Relaxed structures from a DFT study of CH3OH adsorbed on Co/Si-terminated CoSi2(110)

They can include metastable forms and reference structures, such as a clean host or a free molecule. Learned potentials proposed many of the starting structures, and made any amorphous part.

A slab (CCo30H4OSi60), relaxed in rev-vdW-DF2 with the first 54 atoms held:
96
Lattice="11.3475 0 0 -3.7825 10.6985 0 0 0 25" pbc="T T F"
Co 0 0 6
Si 6.935 0.446 6
Si 9.456 1.337 6
Co 5.043 1.783 6
Si 0.63 2.229 6
Si 3.152 3.12 6
Co -1.261 3.566 6
Si 5.674 4.012 6
Si 8.195 4.904 6
Co 3.783 5.349 6
Si -0.63 5.795 6
Si 1.891 6.687 6
Co -2.522 7.132 6
Si 4.413 7.578 6
Si 6.935 8.47 6
Co 2.522 8.915 6
Si -1.891 9.361 6
Si 0.63 10.253 6
Si 1.261 0.446 7.891
Co 8.195 0.892 7.891
Si 3.783 1.337 7.891
Si 6.304 2.229 7.891
Co 1.891 2.675 7.891
Si 8.826 3.12 7.891
Si 0 4.012 7.891
Co 6.935 4.458 7.891
Si 2.522 4.904 7.891
Si 5.043 5.795 7.891
Co 0.63 6.241 7.891
Si 7.565 6.687 7.891
Si -1.261 7.578 7.891
Co 5.674 8.024 7.891
Si 1.261 8.47 7.891
Si 3.782 9.361 7.891
Co -0.63 9.807 7.891
Si 6.304 10.253 7.891
Co 0 0 9.783
Si 6.935 0.446 9.783
Si 9.456 1.337 9.783
Co 5.043 1.783 9.783
Si 0.63 2.229 9.783
Si 3.152 3.12 9.783
Co -1.261 3.566 9.783
Si 5.674 4.012 9.783
Si 8.195 4.904 9.783
Co 3.783 5.349 9.783
Si -0.63 5.795 9.783
Si 1.891 6.687 9.783
Co -2.522 7.132 9.783
Si 4.413 7.578 9.783
Si 6.935 8.47 9.783
Co 2.522 8.915 9.783
Si -1.891 9.361 9.783
Si 0.63 10.253 9.783
Co 8.214 0.884 11.612
Co 6.935 4.457 11.624
Co 5.676 8.043 11.611
Co -0.644 9.812 11.634
Si 3.801 1.333 11.697
Si 6.31 2.216 11.692
Co 1.886 2.656 11.658
Si 8.832 3.118 11.692
Si -0.01 4.005 11.687
Si 2.533 4.892 11.684
Si 5.044 5.808 11.687
Co 0.63 6.243 11.687
Si 7.564 6.692 11.691
Si -1.281 7.584 11.694
Si 1.263 8.49 11.69
Si 3.775 9.364 11.698
Si 1.22 0.419 11.75
Si 6.348 10.268 11.763
Si 0.613 2.242 13.503
Si 3.197 3.127 13.517
Si 5.712 4.01 13.541
Si 8.161 4.897 13.548
Co 3.802 5.351 13.548
Si -0.715 5.77 13.492
Si 1.973 6.721 13.482
Si -1.843 9.358 13.547
Si 7.008 0.476 13.571
Si 9.371 1.327 13.564
Co 5.064 1.765 13.564
Co 10.077 3.546 13.565
Co 8.798 7.154 13.569
Si 4.459 7.607 13.575
Si 6.854 8.415 13.554
Co 2.524 8.943 13.562
Si 0.609 10.238 13.55
Co -3.774 10.688 13.715
O 7.457 10.621 15.834
H 10.352 0.257 16.063
H 1.847 0.128 16.395
H 0.905 1.648 16.498
C 0.88 0.561 16.675
H 0.661 0.345 17.73

A slab (CCo30H4OSi60), relaxed in rev-vdW-DF2 with the first 54 atoms held:
96
Lattice="11.3475 0 0 -3.7825 10.6985 0 0 0 25" pbc="T T F"
Co 0 0 6
Si 6.935 0.446 6
Si 9.456 1.337 6
Co 5.043 1.783 6
Si 0.63 2.229 6
Si 3.152 3.12 6
Co -1.261 3.566 6
Si 5.674 4.012 6
Si 8.195 4.904 6
Co 3.783 5.349 6
Si -0.63 5.795 6
Si 1.891 6.687 6
Co -2.522 7.132 6
Si 4.413 7.578 6
Si 6.935 8.47 6
Co 2.522 8.915 6
Si -1.891 9.361 6
Si 0.63 10.253 6
Si 1.261 0.446 7.891
Co 8.195 0.892 7.891
Si 3.783 1.337 7.891
Si 6.304 2.229 7.891
Co 1.891 2.675 7.891
Si 8.826 3.12 7.891
Si 0 4.012 7.891
Co 6.935 4.458 7.891
Si 2.522 4.904 7.891
Si 5.043 5.795 7.891
Co 0.63 6.241 7.891
Si 7.565 6.687 7.891
Si -1.261 7.578 7.891
Co 5.674 8.024 7.891
Si 1.261 8.47 7.891
Si 3.782 9.361 7.891
Co -0.63 9.807 7.891
Si 6.304 10.253 7.891
Co 0 0 9.783
Si 6.935 0.446 9.783
Si 9.456 1.337 9.783
Co 5.043 1.783 9.783
Si 0.63 2.229 9.783
Si 3.152 3.12 9.783
Co -1.261 3.566 9.783
Si 5.674 4.012 9.783
Si 8.195 4.904 9.783
Co 3.783 5.349 9.783
Si -0.63 5.795 9.783
Si 1.891 6.687 9.783
Co -2.522 7.132 9.783
Si 4.413 7.578 9.783
Si 6.935 8.47 9.783
Co 2.522 8.915 9.783
Si -1.891 9.361 9.783
Si 0.63 10.253 9.783
Co 1.892 2.674 11.624
Co 0.633 6.26 11.611
Co 5.659 8.029 11.635
Co -0.612 9.799 11.612
Si 1.267 0.433 11.692
Co 8.19 0.873 11.659
Si 3.788 1.335 11.692
Si 6.295 2.222 11.687
Si 8.837 3.109 11.684
Si 0 4.025 11.687
Co 6.934 4.46 11.688
Si 2.521 4.909 11.691
Si 5.023 5.801 11.695
Si 7.567 6.707 11.69
Si -1.268 7.581 11.699
Si 6.322 10.248 11.697
Si 1.304 8.485 11.763
Si 3.741 9.335 11.75
Si 6.917 0.459 13.503
Si 9.502 1.344 13.517
Si 0.669 2.227 13.541
Si 3.118 3.114 13.548
Co -1.241 3.568 13.548
Si 5.589 3.988 13.492
Si 8.277 4.938 13.482
Si 4.46 7.576 13.548
Co 5.034 1.763 13.565
Co 3.755 5.372 13.569
Si -0.584 5.824 13.575
Si 1.81 6.631 13.554
Co -2.52 7.16 13.562
Si 6.913 8.456 13.55
Si -1.818 9.392 13.571
Si 0.543 10.244 13.563
Co -3.762 10.68 13.564
Co 2.529 8.905 13.715
O 2.401 8.837 15.833
H 1.505 9.156 16.056
H 4.348 9.079 16.408
H 3.377 10.582 16.5
C 3.371 9.496 16.68
H 3.148 9.279 17.734

A slab (CCo30H4OSi60), relaxed in rev-vdW-DF2 with the first 54 atoms held:
96
Lattice="11.3475 0 0 -3.7825 10.6985 0 0 0 25" pbc="T T F"
Co 0 0 6
Si 6.935 0.446 6
Si 9.456 1.337 6
Co 5.043 1.783 6
Si 0.63 2.229 6
Si 3.152 3.12 6
Co -1.261 3.566 6
Si 5.674 4.012 6
Si 8.195 4.904 6
Co 3.783 5.349 6
Si -0.63 5.795 6
Si 1.891 6.687 6
Co -2.522 7.132 6
Si 4.413 7.578 6
Si 6.935 8.47 6
Co 2.522 8.915 6
Si -1.891 9.361 6
Si 0.63 10.253 6
Si 1.261 0.446 7.891
Co 8.195 0.892 7.891
Si 3.783 1.337 7.891
Si 6.304 2.229 7.891
Co 1.891 2.675 7.891
Si 8.826 3.12 7.891
Si 0 4.012 7.891
Co 6.935 4.458 7.891
Si 2.522 4.904 7.891
Si 5.043 5.795 7.891
Co 0.63 6.241 7.891
Si 7.565 6.687 7.891
Si -1.261 7.578 7.891
Co 5.674 8.024 7.891
Si 1.261 8.47 7.891
Si 3.782 9.361 7.891
Co -0.63 9.807 7.891
Si 6.304 10.253 7.891
Co 0 0 9.783
Si 6.935 0.446 9.783
Si 9.456 1.337 9.783
Co 5.043 1.783 9.783
Si 0.63 2.229 9.783
Si 3.152 3.12 9.783
Co -1.261 3.566 9.783
Si 5.674 4.012 9.783
Si 8.195 4.904 9.783
Co 3.783 5.349 9.783
Si -0.63 5.795 9.783
Si 1.891 6.687 9.783
Co -2.522 7.132 9.783
Si 4.413 7.578 9.783
Si 6.935 8.47 9.783
Co 2.522 8.915 9.783
Si -1.891 9.361 9.783
Si 0.63 10.253 9.783
Co 8.179 0.899 11.649
Co 1.907 2.666 11.611
Co 6.928 4.444 11.647
Co 0.633 6.239 11.622
Co -0.626 9.824 11.613
Si 1.256 0.447 11.697
Si 6.257 2.218 11.75
Si 8.839 3.126 11.696
Si 0.004 4.001 11.693
Si 2.528 4.901 11.692
Si 5.033 5.783 11.691
Si 7.58 6.674 11.687
Si -1.26 7.59 11.687
Co 5.674 8.023 11.687
Si 1.261 8.473 11.692
Si 3.766 9.362 11.69
Si 6.306 10.269 11.687
Si 3.825 1.352 11.762
Si 6.946 0.431 13.516
Si 9.466 1.337 13.528
Si 5.687 4.038 13.531
Si 8.213 4.906 13.534
Si -0.587 5.801 13.542
Si 4.33 7.551 13.493
Si 7.015 8.5 13.483
Co 0.005 0.02 13.56
Si 0.69 2.261 13.57
Si 3.06 3.113 13.558
Co -1.249 3.562 13.563
Co 3.776 5.323 13.568
Si 1.857 6.669 13.551
Co -2.5 7.131 13.551
Co 2.497 8.928 13.568
Si -1.84 9.387 13.573
Si 0.554 10.201 13.557
Co 5.044 1.789 13.715
O 4.902 1.762 15.834
H 4.435 0.936 16.06
H 6.527 2.861 16.412
H 6.786 1.09 16.502
C 6.066 1.904 16.682
H 5.754 1.92 17.735

A slab (CCo30H4OSi60), relaxed in rev-vdW-DF2 with the first 54 atoms held:
96
Lattice="11.3475 0 0 -3.7825 10.6985 0 0 0 25" pbc="T T F"
Co 0 0 6
Si 6.935 0.446 6
Si 9.456 1.337 6
Co 5.043 1.783 6
Si 0.63 2.229 6
Si 3.152 3.12 6
Co -1.261 3.566 6
Si 5.674 4.012 6
Si 8.195 4.904 6
Co 3.783 5.349 6
Si -0.63 5.795 6
Si 1.891 6.687 6
Co -2.522 7.132 6
Si 4.413 7.578 6
Si 6.935 8.47 6
Co 2.522 8.915 6
Si -1.891 9.361 6
Si 0.63 10.253 6
Si 1.261 0.446 7.891
Co 8.195 0.892 7.891
Si 3.783 1.337 7.891
Si 6.304 2.229 7.891
Co 1.891 2.675 7.891
Si 8.826 3.12 7.891
Si 0 4.012 7.891
Co 6.935 4.458 7.891
Si 2.522 4.904 7.891
Si 5.043 5.795 7.891
Co 0.63 6.241 7.891
Si 7.565 6.687 7.891
Si -1.261 7.578 7.891
Co 5.674 8.024 7.891
Si 1.261 8.47 7.891
Si 3.782 9.361 7.891
Co -0.63 9.807 7.891
Si 6.304 10.253 7.891
Co 0 0 9.783
Si 6.935 0.446 9.783
Si 9.456 1.337 9.783
Co 5.043 1.783 9.783
Si 0.63 2.229 9.783
Si 3.152 3.12 9.783
Co -1.261 3.566 9.783
Si 5.674 4.012 9.783
Si 8.195 4.904 9.783
Co 3.783 5.349 9.783
Si -0.63 5.795 9.783
Si 1.891 6.687 9.783
Co -2.522 7.132 9.783
Si 4.413 7.578 9.783
Si 6.935 8.47 9.783
Co 2.522 8.915 9.783
Si -1.891 9.361 9.783
Si 0.63 10.253 9.783
Co 8.197 0.89 11.623
Co 6.939 4.475 11.613
Co 0.614 6.248 11.647
Co 5.691 8.014 11.611
Co -0.637 9.793 11.647
Si 1.252 0.434 11.691
Si 3.797 1.325 11.687
Si 6.305 2.241 11.687
Co 1.891 2.674 11.688
Si 8.826 3.124 11.692
Si -0.017 4.013 11.69
Si 2.523 4.921 11.687
Si 5.037 5.796 11.698
Si 1.275 8.474 11.697
Si 3.787 9.349 11.693
Si 6.311 10.25 11.692
Si 7.608 6.701 11.763
Si -1.308 7.566 11.75
Si 6.977 0.45 13.541
Si 0.547 2.202 13.492
Si 3.234 3.152 13.482
Si -0.616 5.782 13.518
Si 1.897 6.685 13.531
Si -1.876 9.387 13.533
Si 0.648 10.255 13.534
Si 9.423 1.32 13.55
Co 5.065 1.782 13.55
Co 10.061 3.579 13.567
Si 5.724 4.038 13.574
Si 8.118 4.851 13.557
Co 3.787 5.371 13.56
Si 4.475 7.611 13.571
Si 6.843 8.463 13.557
Co 2.535 8.91 13.563
Co 7.56 10.672 13.568
Co -2.521 7.137 13.715
O 8.669 7.118 15.833
H 8.142 6.326 16.054
H -0.982 8.095 16.421
H -0.855 6.311 16.518
C -1.514 7.176 16.69
H -1.833 7.217 17.741

A slab (CCo30H4OSi60), relaxed in rev-vdW-DF2 with the first 54 atoms held:
96
Lattice="11.3475 0 0 -3.7825 10.6985 0 0 0 25" pbc="T T F"
Co 0 0 6
Si 6.935 0.446 6
Si 9.456 1.337 6
Co 5.043 1.783 6
Si 0.63 2.229 6
Si 3.152 3.12 6
Co -1.261 3.566 6
Si 5.674 4.012 6
Si 8.195 4.904 6
Co 3.783 5.349 6
Si -0.63 5.795 6
Si 1.891 6.687 6
Co -2.522 7.132 6
Si 4.413 7.578 6
Si 6.935 8.47 6
Co 2.522 8.915 6
Si -1.891 9.361 6
Si 0.63 10.253 6
Si 1.261 0.446 7.891
Co 8.195 0.892 7.891
Si 3.783 1.337 7.891
Si 6.304 2.229 7.891
Co 1.891 2.675 7.891
Si 8.826 3.12 7.891
Si 0 4.012 7.891
Co 6.935 4.458 7.891
Si 2.522 4.904 7.891
Si 5.043 5.795 7.891
Co 0.63 6.241 7.891
Si 7.565 6.687 7.891
Si -1.261 7.578 7.891
Co 5.674 8.024 7.891
Si 1.261 8.47 7.891
Si 3.782 9.361 7.891
Co -0.63 9.807 7.891
Si 6.304 10.253 7.891
Co 0 0 9.783
Si 6.935 0.446 9.783
Si 9.456 1.337 9.783
Co 5.043 1.783 9.783
Si 0.63 2.229 9.783
Si 3.152 3.12 9.783
Co -1.261 3.566 9.783
Si 5.674 4.012 9.783
Si 8.195 4.904 9.783
Co 3.783 5.349 9.783
Si -0.63 5.795 9.783
Si 1.891 6.687 9.783
Co -2.522 7.132 9.783
Si 4.413 7.578 9.783
Si 6.935 8.47 9.783
Co 2.522 8.915 9.783
Si -1.891 9.361 9.783
Si 0.63 10.253 9.783
Co 8.194 0.881 11.635
Co 1.906 2.664 11.61
Co 0.625 6.249 11.624
Co -0.629 9.814 11.613
Si 1.252 0.44 11.7
Si 3.795 1.334 11.701
Si 6.306 2.204 11.689
Si 8.842 3.1 11.693
Si 0.024 4.017 11.667
Si 2.514 4.9 11.687
Si 5.026 5.814 11.687
Si 7.56 6.707 11.683
Si -1.255 7.585 11.679
Co 5.664 8.032 11.654
Si 1.266 8.48 11.702
Si 3.761 9.359 11.706
Si 6.317 10.26 11.705
Co 6.945 4.46 11.756
Si 5.489 3.952 13.402
Si 6.959 0.464 13.55
Si 9.446 1.331 13.544
Co -1.179 3.533 13.505
Si 8.347 4.952 13.515
Co -2.498 7.172 13.526
Si 4.383 7.576 13.523
Si 6.955 8.469 13.53
Co 0.006 0.007 13.578
Co 5.042 1.748 13.575
Si 0.72 2.219 13.559
Si 3.089 3.084 13.584
Co 3.732 5.359 13.553
Si -0.594 5.802 13.594
Si 1.827 6.696 13.553
Co 2.505 8.932 13.582
Si -1.845 9.404 13.558
Si 0.561 10.217 13.562
H 7.384 3.522 15.393
O 7.824 4.405 15.428
H 6.076 5.417 16.048
C 7.127 5.303 16.348
H 7.643 6.267 16.271
H 7.216 4.893 17.361
